Relaxed structures from a DFT study of Ti on In's site at the coherent twin boundary on (111) in InP (F-43m); a rotation twin

They can include metastable forms, forms that only their symmetry keeps from distorting, and reference structures, such as a clean host or a free molecule. Many lattices were held, and may come from another functional. Learned potentials proposed many of the starting structures, and made any amorphous part.

A periodic cell with the fault and a point defect at one site (119 In, 120 P and 1 Ti atoms, charge +1), relaxed in r2SCAN:
240
Lattice="12.6145 -7.283 0 0 14.566 0 0 0 34.3467" pbc="T T T"
In 10.523 -3.648 0.001
In 6.297 3.635 0.001
In 2.103 10.937 0.001
P 10.529 -3.651 2.592
P 6.315 -3.646 2.565
P 4.211 -0.003 2.57
P 8.417 -0.004 2.565
P 2.102 3.649 2.57
P 6.29 3.632 2.592
P 10.504 3.637 2.565
P 0 7.293 2.565
P 4.204 7.292 2.565
P 8.402 7.279 2.565
P 12.608 7.28 2.57
P 2.103 10.944 2.592
In 2.102 -1.189 3.427
In 6.318 -1.22 3.412
In 10.521 -1.213 3.422
In 0.021 2.416 3.428
In 4.183 2.416 3.427
In 8.405 2.421 3.422
In 12.61 2.436 3.422
In 2.102 6.082 3.412
In 6.298 6.069 3.422
In 10.501 6.063 3.411
In 4.209 9.719 3.422
In 8.415 9.704 3.422
P 8.43 -4.863 6
P 6.315 -1.218 5.988
P 10.529 -1.227 6
P 8.389 2.42 6
P 2.102 6.079 5.988
P 6.29 6.056 6
P 10.504 6.065 5.988
P 0.003 9.733 6
P 4.202 9.733 6
P 2.102 -1.067 6.053
P 0.127 2.354 6.054
P 4.078 2.355 6.054
In 4.214 -2.405 6.872
In 8.419 -2.433 6.867
Ti 2.103 1.214 6.869
In 6.293 1.195 6.872
In 10.512 1.214 6.866
In 0.024 4.854 6.872
In 4.181 4.854 6.872
In 8.4 4.85 6.867
In 12.604 4.878 6.872
In 2.102 8.508 6.867
In 6.307 8.497 6.866
In 10.526 8.477 6.872
P 2.103 1.214 9.279
P 4.208 -2.427 9.442
P 8.409 -2.427 9.442
P 6.308 1.211 9.443
P 10.512 1.214 9.441
P 0.002 4.858 9.442
P 4.203 4.858 9.443
P 8.41 4.856 9.443
P 12.611 4.856 9.443
P 2.102 8.496 9.442
P 6.307 8.497 9.441
P 10.511 8.494 9.442
In 8.406 -4.852 10.306
In 12.609 -4.852 10.281
In 6.31 -1.215 10.311
In 10.507 -1.212 10.306
In 4.211 2.431 10.281
In 8.414 2.431 10.306
In 2.102 6.072 10.311
In 6.312 6.071 10.306
In 10.509 6.068 10.311
In 0.001 9.706 10.306
In 4.204 9.706 10.306
In 2.102 13.345 10.282
P 2.103 -1.198 12.85
P 6.31 -1.215 12.877
P 10.516 -1.214 12.873
P 0.014 2.42 12.85
P 4.191 2.42 12.85
P 8.408 2.424 12.873
P 12.613 2.431 12.873
P 2.103 6.072 12.877
P 6.304 6.069 12.873
P 10.509 6.067 12.877
P 4.207 9.714 12.873
P 8.412 9.707 12.873
In 6.311 -3.643 13.739
In 10.519 -3.646 13.722
In 4.208 -0.002 13.733
In 8.413 -0.003 13.739
In 2.103 3.645 13.733
In 6.3 3.637 13.722
In 10.509 3.64 13.74
In 0 7.287 13.738
In 4.205 7.287 13.739
In 8.407 7.281 13.74
In 12.612 7.281 13.733
In 2.102 10.932 13.723
P 6.31 -3.642 16.308
P 10.519 -3.645 16.295
P 0.002 0 16.302
P 4.204 0 16.302
P 8.412 -0.001 16.308
P 2.103 3.64 16.302
P 6.302 3.638 16.295
P 10.511 3.641 16.308
P 0.001 7.285 16.307
P 4.205 7.284 16.308
P 8.409 7.282 16.308
P 2.103 10.931 16.295
In 10.513 -6.07 17.167
In 4.206 -2.428 17.166
In 8.415 -2.431 17.164
In 2.103 1.213 17.168
In 6.307 1.213 17.167
In 10.513 1.213 17.171
In 0.001 4.855 17.166
In 4.204 4.855 17.167
In 8.404 4.852 17.164
In 2.103 8.503 17.164
In 6.308 8.497 17.171
In 0 12.139 17.167
P 10.513 -6.069 19.739
P 4.205 -2.428 19.739
P 8.413 -2.429 19.737
P 2.103 1.214 19.739
P 6.307 1.214 19.739
P 10.513 1.214 19.742
P 0.001 4.855 19.738
P 4.205 4.855 19.739
P 8.408 4.854 19.737
P 2.103 8.499 19.737
P 6.308 8.497 19.743
P 0.001 12.138 19.739
In 8.411 -4.856 20.601
In 2.103 -1.214 20.6
In 6.309 -1.215 20.597
In 10.513 -1.215 20.6
In 0.001 2.427 20.6
In 4.205 2.427 20.6
In 8.409 2.427 20.601
In 2.103 6.07 20.597
In 6.307 6.068 20.601
In 10.511 6.068 20.597
In 0.001 9.711 20.601
In 4.205 9.711 20.601
P 8.41 -4.856 23.174
P 2.103 -1.214 23.174
P 6.308 -1.214 23.171
P 10.513 -1.214 23.174
P 0.001 2.427 23.174
P 4.205 2.427 23.174
P 8.41 2.427 23.174
P 2.103 6.069 23.171
P 6.307 6.069 23.174
P 10.512 6.069 23.171
P 0 9.711 23.174
P 4.205 9.711 23.174
In 6.308 -3.641 24.035
In 10.513 -3.642 24.035
In -0.001 -0.001 24.035
In 4.206 -0.001 24.036
In 8.41 -0.001 24.035
In 2.103 3.642 24.036
In 6.307 3.641 24.035
In 10.512 3.642 24.035
In 0.001 7.282 24.035
In 4.204 7.283 24.035
In 8.41 7.282 24.035
In 2.103 10.924 24.035
P 6.308 -3.641 26.619
P 10.513 -3.642 26.617
P 4.206 -0.001 26.619
P 8.41 -0.001 26.619
P 2.103 3.643 26.619
P 6.307 3.641 26.618
P 10.512 3.642 26.619
P 0.001 7.283 26.619
P 4.205 7.283 26.619
P 8.41 7.282 26.619
P 2.103 10.925 26.618
P -0.001 14.565 26.619
In 8.411 -4.855 27.471
In 2.103 -1.214 27.471
In 6.309 -1.215 27.475
In 10.513 -1.215 27.471
In 0.001 2.427 27.471
In 4.205 2.427 27.471
In 8.41 2.428 27.471
In 2.103 6.07 27.475
In 6.307 6.068 27.471
In 10.512 6.068 27.475
In 0.001 9.711 27.471
In 4.205 9.711 27.471
P 8.411 -4.856 30.049
P 10.513 -1.215 30.049
P 8.409 2.427 30.049
P 6.306 6.068 30.049
P 0 9.712 30.049
P 4.205 9.712 30.049
P 2.103 -1.214 30.05
P 6.31 -1.216 30.055
P 0 2.428 30.05
P 4.205 2.428 30.05
P 2.103 6.072 30.055
P 10.51 6.067 30.055
In 10.512 -6.069 30.904
In 4.205 -2.428 30.904
In 8.414 -2.43 30.907
In 2.103 1.214 30.9
In 6.307 1.214 30.904
In 10.512 1.214 30.898
In 0 4.855 30.904
In 4.205 4.855 30.904
In 8.406 4.853 30.907
In 2.103 8.502 30.907
In 6.308 8.497 30.898
In 0 12.138 30.904
P 4.207 -2.428 33.486
P 8.42 -2.434 33.49
P 2.103 1.214 33.482
P 6.309 1.212 33.486
P 10.512 1.214 33.477
P 8.4 4.85 33.49
P 0.001 4.858 33.486
P 4.204 4.858 33.486
P 12.612 4.855 33.486
P 2.103 8.509 33.49
P 6.307 8.497 33.477
P 10.511 8.495 33.486
In 6.312 -3.644 34.331
In 0 0 34.33
In 4.205 0 34.33
In 8.414 -0.003 34.331
In 2.103 3.641 34.33
In 10.508 3.639 34.331
In 0.001 7.288 34.331
In 4.205 7.288 34.331
In 8.406 7.28 34.331

A periodic cell with the fault and a point defect at one site (119 In, 120 P and 1 Ti atoms, charge +1), relaxed in r2SCAN:
240
Lattice="12.6145 -7.283 0 0 14.566 0 0 0 34.3467" pbc="T T T"
P 6.308 -3.636 2.576
P 10.516 -3.646 2.576
P 4.204 -0.003 2.567
P 8.411 -0.001 2.571
P 2.099 3.643 2.567
P 6.309 3.643 2.567
P 10.507 3.637 2.576
P 0.005 7.281 2.576
P 4.204 7.285 2.571
P 8.403 7.281 2.576
P 12.612 7.282 2.571
P 2.101 10.93 2.576
In 8.409 -4.855 3.424
In 2.101 -1.207 3.428
In 6.308 -1.207 3.428
In 10.514 -1.215 3.419
In 0.005 2.423 3.428
In 4.204 2.428 3.398
In 8.404 2.423 3.428
In 2.109 6.067 3.428
In 6.3 6.067 3.428
In 10.509 6.068 3.42
In 0 9.711 3.424
In 4.205 9.714 3.419
P 8.409 -4.856 6.006
P 2.103 -1.206 6.017
P 6.306 -1.206 6.017
P 10.511 -1.214 5.999
P 0.007 2.424 6.017
P 4.204 2.427 5.98
P 8.402 2.424 6.017
P 2.109 6.064 6.017
P 6.3 6.064 6.017
P 10.512 6.069 5.999
P -0.001 9.71 6.006
P 4.204 9.71 5.999
In 8.411 -2.427 6.859
In 12.611 -2.426 6.856
In 2.117 1.223 6.865
In 6.292 1.223 6.865
In 10.512 1.211 6.86
In 4.204 4.837 6.865
In 8.412 4.857 6.856
In 12.612 4.856 6.859
In 2.104 8.498 6.859
In 6.305 8.498 6.86
In 10.512 8.495 6.859
In 4.205 12.135 6.856
P 10.53 -6.065 9.444
P 8.397 -2.415 9.444
P 12.61 -2.425 9.439
P 10.494 1.217 9.444
P 8.415 4.858 9.439
P 2.107 8.479 9.444
P 6.302 8.479 9.444
P 4.205 12.132 9.44
P 0.012 12.151 9.444
P 2.22 1.281 9.496
P 6.19 1.282 9.496
P 4.205 4.718 9.496
In 8.41 -4.856 10.302
In 2.12 -1.215 10.312
In 6.29 -1.214 10.312
In 10.506 -1.211 10.309
In 0.009 2.443 10.312
Ti 4.205 2.427 10.276
In 8.401 2.443 10.312
In 2.095 6.053 10.311
In 6.316 6.053 10.312
In 10.519 6.073 10.309
In 0 9.71 10.303
In 4.204 9.703 10.309
P 4.206 2.427 12.694
P 8.41 -4.856 12.871
P 2.096 -1.211 12.876
P 6.315 -1.21 12.875
P 10.516 -1.216 12.877
P 0 2.42 12.876
P 8.411 2.42 12.875
P 2.11 6.073 12.875
P 6.301 6.073 12.875
P 10.509 6.067 12.877
P 0 9.71 12.871
P 4.205 9.714 12.877
In 6.309 -3.644 13.739
In 10.51 -3.642 13.74
In 4.205 -0.003 13.704
In 8.418 -0.005 13.746
In 2.101 3.642 13.704
In 6.31 3.642 13.705
In 10.515 3.641 13.739
In -0.001 7.284 13.738
In 4.205 7.292 13.746
In 8.411 7.285 13.739
In 12.607 7.278 13.747
In 2.102 10.922 13.74
P 6.31 -3.638 16.306
P 10.515 -3.645 16.307
P 4.206 0.017 16.275
P 8.414 -0.002 16.312
P 2.119 3.633 16.275
P 6.293 3.633 16.276
P 10.511 3.637 16.306
P 0.006 7.283 16.306
P 4.206 7.286 16.312
P 8.406 7.283 16.306
P 12.612 7.281 16.312
P 2.101 10.928 16.307
In 4.206 -2.417 17.152
In 8.414 -2.43 17.173
In 2.102 1.213 17.164
In 6.309 1.213 17.163
In 10.516 1.211 17.173
In 0.01 4.85 17.152
In 8.401 4.85 17.152
In 4.206 4.857 17.163
In 12.611 4.853 17.174
In 2.104 8.501 17.173
In 6.307 8.501 17.173
In 10.509 8.494 17.174
P 4.205 -2.419 19.725
P 8.412 -2.429 19.742
P 2.105 1.215 19.733
P 6.306 1.215 19.733
P 10.515 1.212 19.742
P 0.008 4.851 19.725
P 4.205 4.853 19.733
P 8.403 4.851 19.725
P 12.613 4.854 19.742
P 2.103 8.499 19.742
P 6.308 8.499 19.742
P 10.511 8.495 19.742
In 8.41 -4.856 20.605
In 2.103 -1.213 20.598
In 6.308 -1.213 20.598
In 10.519 -1.218 20.596
In 0.001 2.427 20.598
In 4.206 2.428 20.6
In 8.409 2.426 20.598
In 2.104 6.069 20.598
In 6.306 6.069 20.598
In 10.506 6.065 20.596
In 0.001 9.71 20.605
In 4.205 9.718 20.596
P 8.41 -4.855 23.175
P 2.103 -1.213 23.169
P 6.307 -1.213 23.169
P 10.515 -1.216 23.168
P 0.001 2.428 23.169
P 4.205 2.428 23.171
P 8.409 2.427 23.169
P 2.103 6.069 23.169
P 6.307 6.069 23.169
P 10.509 6.067 23.168
P 0 9.711 23.175
P 4.205 9.714 23.168
In 6.307 -3.641 24.037
In 10.513 -3.642 24.036
In 4.205 0 24.036
In 8.411 -0.001 24.032
In 2.103 3.641 24.036
In 6.307 3.641 24.036
In 10.511 3.641 24.036
In 0.001 7.282 24.037
In 4.205 7.285 24.032
In 8.409 7.282 24.036
In 12.613 7.282 24.032
In 2.103 10.925 24.036
P 6.307 -3.641 26.617
P 10.512 -3.642 26.617
P 0 0 26.613
P 4.205 0 26.617
P 8.41 0 26.614
P 2.102 3.642 26.617
P 6.307 3.642 26.617
P 10.512 3.642 26.617
P 0 7.283 26.617
P 4.205 7.283 26.614
P 8.409 7.283 26.617
P 2.102 10.925 26.617
In 8.41 -4.855 27.473
In 2.102 -1.213 27.473
In 6.308 -1.214 27.473
In 10.512 -1.214 27.473
In 0 2.427 27.473
In 4.205 2.428 27.472
In 8.41 2.427 27.473
In 2.103 6.07 27.473
In 6.307 6.07 27.473
In 10.513 6.07 27.473
In 0 9.711 27.473
In 4.205 9.71 27.473
P 8.409 -4.855 30.05
P 2.101 -1.214 30.049
P 6.307 -1.214 30.049
P 10.511 -1.213 30.049
P -0.001 2.427 30.049
P 4.204 2.428 30.049
P 8.41 2.427 30.049
P 2.102 6.07 30.049
P 6.307 6.07 30.049
P 10.513 6.07 30.049
P 0 9.711 30.05
P 4.204 9.71 30.049
In 10.511 -6.069 30.906
In 4.204 -2.428 30.903
In 8.41 -2.428 30.906
In 2.102 1.214 30.904
In 6.307 1.214 30.903
In 10.512 1.214 30.906
In -0.001 4.856 30.903
In 4.204 4.856 30.903
In 8.41 4.856 30.903
In 2.102 8.498 30.906
In 6.307 8.498 30.906
In -0.001 12.138 30.906
P 8.411 -2.428 33.486
P 12.612 -2.427 33.482
P 2.102 1.214 33.483
P 6.307 1.214 33.483
P 10.513 1.213 33.486
P 4.204 4.856 33.483
P 8.411 4.856 33.482
P 12.612 4.855 33.486
P 2.102 8.499 33.486
P 6.306 8.499 33.486
P 10.51 8.495 33.486
P 4.204 12.137 33.482
In 6.308 -3.639 34.34
In 10.514 -3.643 34.34
In 0 0 34.336
In 4.204 -0.002 34.332
In 8.409 0 34.336
In 2.1 3.643 34.332
In 6.309 3.643 34.332
In 10.509 3.64 34.34
In 0.002 7.282 34.34
In 4.204 7.283 34.336
In 8.406 7.282 34.34
In 2.101 10.927 34.34

A periodic cell with the fault and a point defect at one site (119 In, 120 P and 1 Ti atoms, charge +1), relaxed in r2SCAN:
240
Lattice="12.6145 -7.283 0 0 14.566 0 0 0 34.3467" pbc="T T T"
P 6.304 -3.62 2.568
P 10.532 -3.648 2.568
P 8.416 -0.003 2.559
P 4.205 0.146 2.623
P 2.23 3.568 2.624
P 6.181 3.568 2.624
P 10.493 3.634 2.568
P 0.017 7.27 2.568
P 4.205 7.29 2.559
P 8.393 7.27 2.568
P 12.608 7.279 2.559
P 2.106 10.946 2.568
In 8.41 -4.855 3.431
In 2.094 -1.194 3.437
In 6.315 -1.194 3.437
In 10.521 -1.218 3.43
In 0.013 2.41 3.437
Ti 4.205 2.427 3.43
In 8.397 2.411 3.437
In 2.124 6.066 3.437
In 6.286 6.067 3.437
In 10.503 6.064 3.43
In 0 9.711 3.431
In 4.206 9.721 3.43
P 4.205 2.427 5.842
P 8.41 -4.855 5.999
P 2.107 -1.218 6
P 6.302 -1.217 6
P 10.51 -1.212 5.998
P -0.001 2.434 6
P 8.41 2.434 6.001
P 2.097 6.066 6
P 6.313 6.067 6
P 10.514 6.07 5.998
P 0 9.711 5.999
P 4.205 9.708 5.998
In 2.097 1.21 6.842
In 6.313 1.211 6.842
In 4.205 4.862 6.842
In 8.413 -2.429 6.868
In 12.607 -2.424 6.872
In 10.515 1.212 6.869
In 8.417 4.859 6.872
In 12.612 4.854 6.868
In 2.103 8.5 6.868
In 6.307 8.5 6.869
In 10.51 8.495 6.869
In 4.205 12.13 6.872
P 10.514 -6.069 9.442
P 8.408 -2.427 9.442
P 12.612 -2.426 9.443
P 2.114 1.22 9.418
P 6.296 1.22 9.418
P 10.51 1.214 9.442
P 4.205 4.842 9.418
P 8.412 4.856 9.444
P 2.102 8.495 9.442
P 6.307 8.495 9.442
P 0.001 12.139 9.442
P 4.205 12.135 9.444
In 8.409 -4.856 10.304
In 2.105 -1.211 10.294
In 6.305 -1.211 10.295
In 10.509 -1.213 10.306
In 0.004 2.427 10.294
In 4.204 2.427 10.308
In 8.405 2.427 10.295
In 2.104 6.065 10.295
In 6.305 6.065 10.295
In 10.514 6.07 10.306
In 0 9.71 10.304
In 4.204 9.707 10.306
P 8.41 -4.856 12.873
P 2.102 -1.21 12.865
P 6.308 -1.21 12.865
P 10.513 -1.215 12.874
P 0.004 2.425 12.865
P 4.205 2.427 12.873
P 8.406 2.425 12.865
P 2.107 6.067 12.865
P 6.303 6.067 12.865
P 10.511 6.068 12.874
P 0 9.71 12.873
P 4.205 9.711 12.874
In 6.308 -3.639 13.731
In 10.515 -3.644 13.731
In 0 -0.001 13.734
In 4.205 -0.002 13.733
In 8.41 -0.001 13.734
In 2.101 3.642 13.733
In 6.308 3.642 13.733
In 10.509 3.639 13.731
In 0.003 7.281 13.731
In 4.205 7.283 13.734
In 8.406 7.281 13.731
In 2.102 10.928 13.731
P 6.307 -3.64 16.303
P 10.514 -3.643 16.303
P 0 -0.001 16.305
P 4.205 0 16.305
P 8.41 0 16.305
P 2.103 3.641 16.305
P 6.307 3.641 16.305
P 10.51 3.64 16.303
P 0.002 7.282 16.303
P 4.205 7.283 16.305
P 8.408 7.282 16.303
P 2.103 10.926 16.303
In 4.205 -2.428 17.166
In 8.411 -2.429 17.164
In 2.102 1.213 17.166
In 6.307 1.213 17.166
In 10.513 1.213 17.164
In 0 4.855 17.166
In 4.205 4.855 17.166
In 8.409 4.855 17.166
In 2.102 8.498 17.164
In 6.307 8.498 17.164
In 10.511 8.496 17.164
In -0.001 12.137 17.164
P 10.512 -6.07 19.739
P 4.205 -2.427 19.741
P 8.41 -2.428 19.739
P 2.103 1.214 19.74
P 6.307 1.214 19.74
P 10.513 1.213 19.739
P 0.001 4.855 19.741
P 4.205 4.855 19.74
P 8.409 4.855 19.741
P 2.102 8.497 19.739
P 6.307 8.497 19.739
P 0 12.138 19.739
In 8.41 -4.856 20.598
In 2.101 -1.214 20.597
In 6.308 -1.214 20.597
In 10.512 -1.214 20.597
In 0 2.427 20.597
In 4.205 2.427 20.598
In 8.41 2.427 20.597
In 2.103 6.07 20.597
In 6.307 6.07 20.597
In 10.512 6.069 20.597
In 0 9.71 20.598
In 4.205 9.71 20.597
P 8.41 -4.855 23.174
P 2.102 -1.213 23.174
P 6.308 -1.213 23.174
P 10.512 -1.214 23.173
P 0 2.426 23.174
P 4.205 2.428 23.174
P 8.41 2.426 23.174
P 2.104 6.07 23.174
P 6.306 6.07 23.174
P 10.512 6.069 23.173
P 0 9.711 23.174
P 4.205 9.711 23.173
In 6.307 -3.641 24.032
In 10.513 -3.641 24.032
In -0.001 -0.001 24.037
In 4.205 -0.001 24.033
In 8.411 -0.001 24.036
In 2.102 3.642 24.033
In 6.308 3.642 24.033
In 10.511 3.641 24.032
In 0 7.282 24.032
In 4.205 7.284 24.037
In 8.409 7.282 24.032
In 2.103 10.925 24.032
P 6.308 -3.64 26.618
P 10.514 -3.642 26.618
P 4.205 0 26.619
P 8.413 -0.001 26.624
P 2.102 3.642 26.619
P 6.308 3.642 26.619
P 10.511 3.641 26.618
P 0.001 7.283 26.618
P 4.205 7.287 26.624
P 8.409 7.282 26.618
P 12.612 7.281 26.624
P 2.103 10.926 26.618
In 8.41 -4.855 27.466
In 2.103 -1.213 27.471
In 6.308 -1.214 27.471
In 10.517 -1.216 27.474
In 0.001 2.428 27.471
In 4.205 2.428 27.467
In 8.41 2.428 27.471
In 2.103 6.069 27.471
In 6.308 6.069 27.471
In 10.508 6.067 27.475
In 0.001 9.711 27.466
In 4.205 9.716 27.475
P 8.41 -4.855 30.045
P 4.205 2.428 30.049
P 0.001 9.711 30.045
P 2.101 -1.214 30.053
P 6.31 -1.214 30.053
P 10.523 -1.219 30.057
P -0.001 2.426 30.053
P 8.412 2.427 30.053
P 2.104 6.072 30.053
P 6.307 6.072 30.053
P 10.503 6.064 30.057
P 4.205 9.723 30.057
In 4.205 -2.414 30.915
In 8.415 -2.429 30.899
In 2.103 1.215 30.897
In 6.308 1.214 30.897
In 10.517 1.211 30.899
In 0.012 4.85 30.915
In 8.4 4.85 30.915
In 4.205 4.856 30.897
In 12.611 4.854 30.899
In 2.104 8.502 30.899
In 6.307 8.503 30.899
In 10.508 8.494 30.899
P 4.205 -2.407 33.506
P 8.418 -2.431 33.48
P 2.097 1.211 33.484
P 6.314 1.211 33.484
P 10.52 1.21 33.48
P 0.018 4.846 33.506
P 8.393 4.846 33.506
P 4.205 4.863 33.484
P 12.607 4.852 33.48
P 2.104 8.506 33.48
P 6.307 8.506 33.48
P 10.505 8.493 33.48
In 6.312 -3.633 34.336
In 10.517 -3.648 34.336
In 4.206 0.027 34.343
In 8.421 -0.005 34.328
In 2.126 3.629 34.343
In 6.285 3.629 34.342
In 10.508 3.635 34.336
In 0.01 7.283 34.336
In 4.206 7.296 34.328
In 8.401 7.284 34.336
In 12.604 7.278 34.328
In 2.099 10.933 34.336

A periodic cell with the fault and a point defect at one site (119 In, 120 P and 1 Ti atoms, charge +1), relaxed in r2SCAN:
240
Lattice="12.6145 -7.283 0 0 14.566 0 0 0 34.3467" pbc="T T T"
P 6.308 -3.642 2.571
P 10.512 -3.641 2.569
P 0 0 2.569
P 4.206 0 2.569
P 8.41 0 2.577
P 2.103 3.642 2.569
P 6.307 3.641 2.57
P 10.512 3.641 2.569
P 0 7.283 2.57
P 4.205 7.283 2.577
P 8.409 7.283 2.569
P 2.103 10.924 2.569
In 8.411 -4.856 3.422
In 2.103 -1.214 3.419
In 6.306 -1.215 3.426
In 10.515 -1.215 3.426
In 0 2.428 3.419
In 4.205 2.428 3.422
In 8.41 2.43 3.426
In 2.101 6.068 3.425
In 6.31 6.068 3.425
In 10.512 6.069 3.419
In 0 9.711 3.422
In 4.205 9.713 3.426
P 8.41 -4.855 6.003
P 2.101 -1.213 6.001
P 6.302 -1.215 6.008
P 10.516 -1.218 6.008
P 0 2.426 6.001
P 4.205 2.428 6.003
P 8.412 2.434 6.008
P 2.099 6.065 6.008
P 6.313 6.068 6.008
P 10.514 6.07 6.001
P 0 9.711 6.003
P 4.203 9.716 6.008
In 10.513 -6.069 6.853
In 4.197 -2.422 6.871
In 8.408 -2.426 6.856
In 2.102 1.214 6.853
In 6.31 1.215 6.856
In 10.512 1.212 6.856
In 0 4.845 6.871
In 4.207 4.857 6.856
In 8.419 4.861 6.871
In 2.103 8.494 6.856
In 6.306 8.498 6.856
In 0.001 12.139 6.853
P 10.506 -6.065 9.448
P 8.403 -2.424 9.444
P 2.109 1.217 9.447
P 6.314 1.219 9.443
P 10.513 1.207 9.443
P 4.211 4.858 9.443
P 2.101 8.489 9.443
P 6.301 8.502 9.443
P 0 12.131 9.447
P 4.189 -2.418 9.469
P 0 4.837 9.469
P 8.425 4.865 9.469
In 8.399 -4.849 10.291
In 2.08 -1.202 10.302
In 6.303 -1.207 10.297
In 10.507 -1.22 10.297
In 0 2.402 10.3
In 4.215 2.433 10.29
In 8.417 2.428 10.297
In 2.106 6.063 10.297
In 6.31 6.076 10.297
In 10.534 6.082 10.3
In 0 9.699 10.291
In 4.196 9.71 10.297
P 8.406 -4.853 12.867
P 6.288 -1.208 12.875
P 10.515 -1.233 12.874
P 1.978 -1.142 12.929
P 0 2.284 12.928
P 4.209 2.431 12.867
P 8.423 2.441 12.874
P 12.612 2.423 12.867
P 2.097 6.05 12.874
P 6.326 6.076 12.874
P 10.636 6.141 12.929
P 4.189 9.724 12.875
In 10.503 -3.659 13.746
In 6.299 -3.638 13.739
Ti 0 -0.001 13.728
In 4.193 0.017 13.745
In 8.409 0 13.737
In 2.109 3.623 13.744
In 6.313 3.646 13.738
In 10.53 3.645 13.745
In -0.001 7.275 13.738
In 4.204 7.283 13.737
In 8.421 7.299 13.746
In 2.081 10.925 13.746
P 0.001 0 16.144
P 6.311 -3.645 16.307
P 10.519 -3.639 16.31
P 4.205 -0.009 16.309
P 8.409 -0.001 16.306
P 12.613 0.005 16.307
P 2.094 3.646 16.308
P 6.302 3.638 16.307
P 10.504 3.646 16.309
P 4.204 7.283 16.305
P 8.41 7.275 16.31
P 2.108 10.929 16.31
In 2.109 1.218 17.144
In 12.612 4.851 17.144
In 10.508 8.498 17.144
In 8.408 -2.427 17.173
In 6.309 1.214 17.173
In 10.51 1.212 17.172
In 8.399 4.85 17.18
In -0.001 4.866 17.18
In 4.205 4.857 17.172
In 2.102 8.495 17.172
In 6.304 8.496 17.172
In 4.213 12.132 17.179
P 10.527 -6.078 19.714
P 4.208 -2.43 19.745
P 8.414 -2.429 19.74
P 2.087 1.205 19.714
P 6.304 1.209 19.74
P 10.509 1.218 19.739
P -0.001 4.859 19.745
P 4.199 4.855 19.739
P 8.406 4.853 19.745
P 2.104 8.502 19.739
P 6.31 8.492 19.74
P -0.001 12.156 19.714
In 8.417 -4.861 20.588
In 2.105 -1.216 20.599
In 6.311 -1.217 20.607
In 10.512 -1.209 20.607
In -0.001 2.431 20.599
In 4.196 2.423 20.588
In 8.404 2.425 20.607
In 2.101 6.074 20.606
In 6.302 6.066 20.606
In 10.508 6.067 20.599
In -0.001 9.72 20.588
In 4.208 9.708 20.607
P 8.417 -4.86 23.16
P 2.101 -1.213 23.167
P 6.308 -1.216 23.174
P 10.512 -1.213 23.174
P 0 2.425 23.167
P 4.197 2.423 23.16
P 8.407 2.426 23.174
P 2.102 6.071 23.174
P 6.305 6.067 23.174
P 10.513 6.069 23.167
P 0 9.719 23.16
P 4.206 9.71 23.174
In 6.313 -3.646 24.034
In 10.513 -3.642 24.036
In -0.001 -0.001 24.038
In 4.204 -0.002 24.036
In 8.409 -0.001 24.042
In 2.101 3.642 24.036
In 6.301 3.637 24.033
In 10.51 3.642 24.036
In -0.001 7.29 24.033
In 4.204 7.282 24.041
In 8.409 7.281 24.036
In 2.103 10.925 24.036
P 6.31 -3.644 26.613
P 10.513 -3.642 26.615
P 0 -0.001 26.615
P 4.205 -0.001 26.615
P 8.41 -0.001 26.618
P 2.102 3.641 26.614
P 6.304 3.639 26.612
P 10.512 3.641 26.614
P 0 7.286 26.612
P 4.205 7.283 26.618
P 8.41 7.282 26.614
P 2.103 10.924 26.615
In 8.411 -4.857 27.475
In 2.103 -1.214 27.474
In 6.307 -1.216 27.473
In 10.514 -1.214 27.473
In 0 2.427 27.474
In 4.204 2.426 27.475
In 8.408 2.428 27.473
In 2.101 6.07 27.473
In 6.308 6.067 27.473
In 10.512 6.069 27.474
In 0 9.712 27.475
In 4.206 9.711 27.473
P 8.41 -4.856 30.049
P 2.103 -1.214 30.048
P 6.307 -1.214 30.048
P 10.513 -1.214 30.048
P 0 2.427 30.048
P 4.205 2.427 30.049
P 8.41 2.428 30.047
P 2.102 6.069 30.047
P 6.308 6.069 30.047
P 10.512 6.069 30.048
P 0 9.71 30.049
P 4.205 9.711 30.048
In 10.512 -6.069 30.905
In 4.205 -2.428 30.906
In 8.41 -2.427 30.906
In 2.103 1.214 30.905
In 6.308 1.213 30.906
In 10.512 1.213 30.906
In 0 4.855 30.905
In 4.205 4.856 30.905
In 8.41 4.855 30.905
In 2.103 8.496 30.906
In 6.307 8.496 30.906
In 0 12.138 30.905
P 10.512 -6.069 33.482
P 4.205 -2.428 33.483
P 8.41 -2.427 33.483
P 2.103 1.214 33.482
P 6.309 1.213 33.483
P 10.512 1.213 33.483
P 0 4.855 33.482
P 4.205 4.856 33.483
P 8.41 4.855 33.482
P 2.103 8.496 33.483
P 6.306 8.496 33.483
P 0 12.138 33.482
In 6.308 -3.642 34.338
In 10.512 -3.641 34.336
In 0 0 34.336
In 4.206 0 34.336
In 8.41 0 34.342
In 2.103 3.642 34.336
In 6.308 3.641 34.337
In 10.512 3.641 34.336
In 0 7.283 34.337
In 4.205 7.283 34.342
In 8.41 7.283 34.336
In 2.103 10.924 34.336
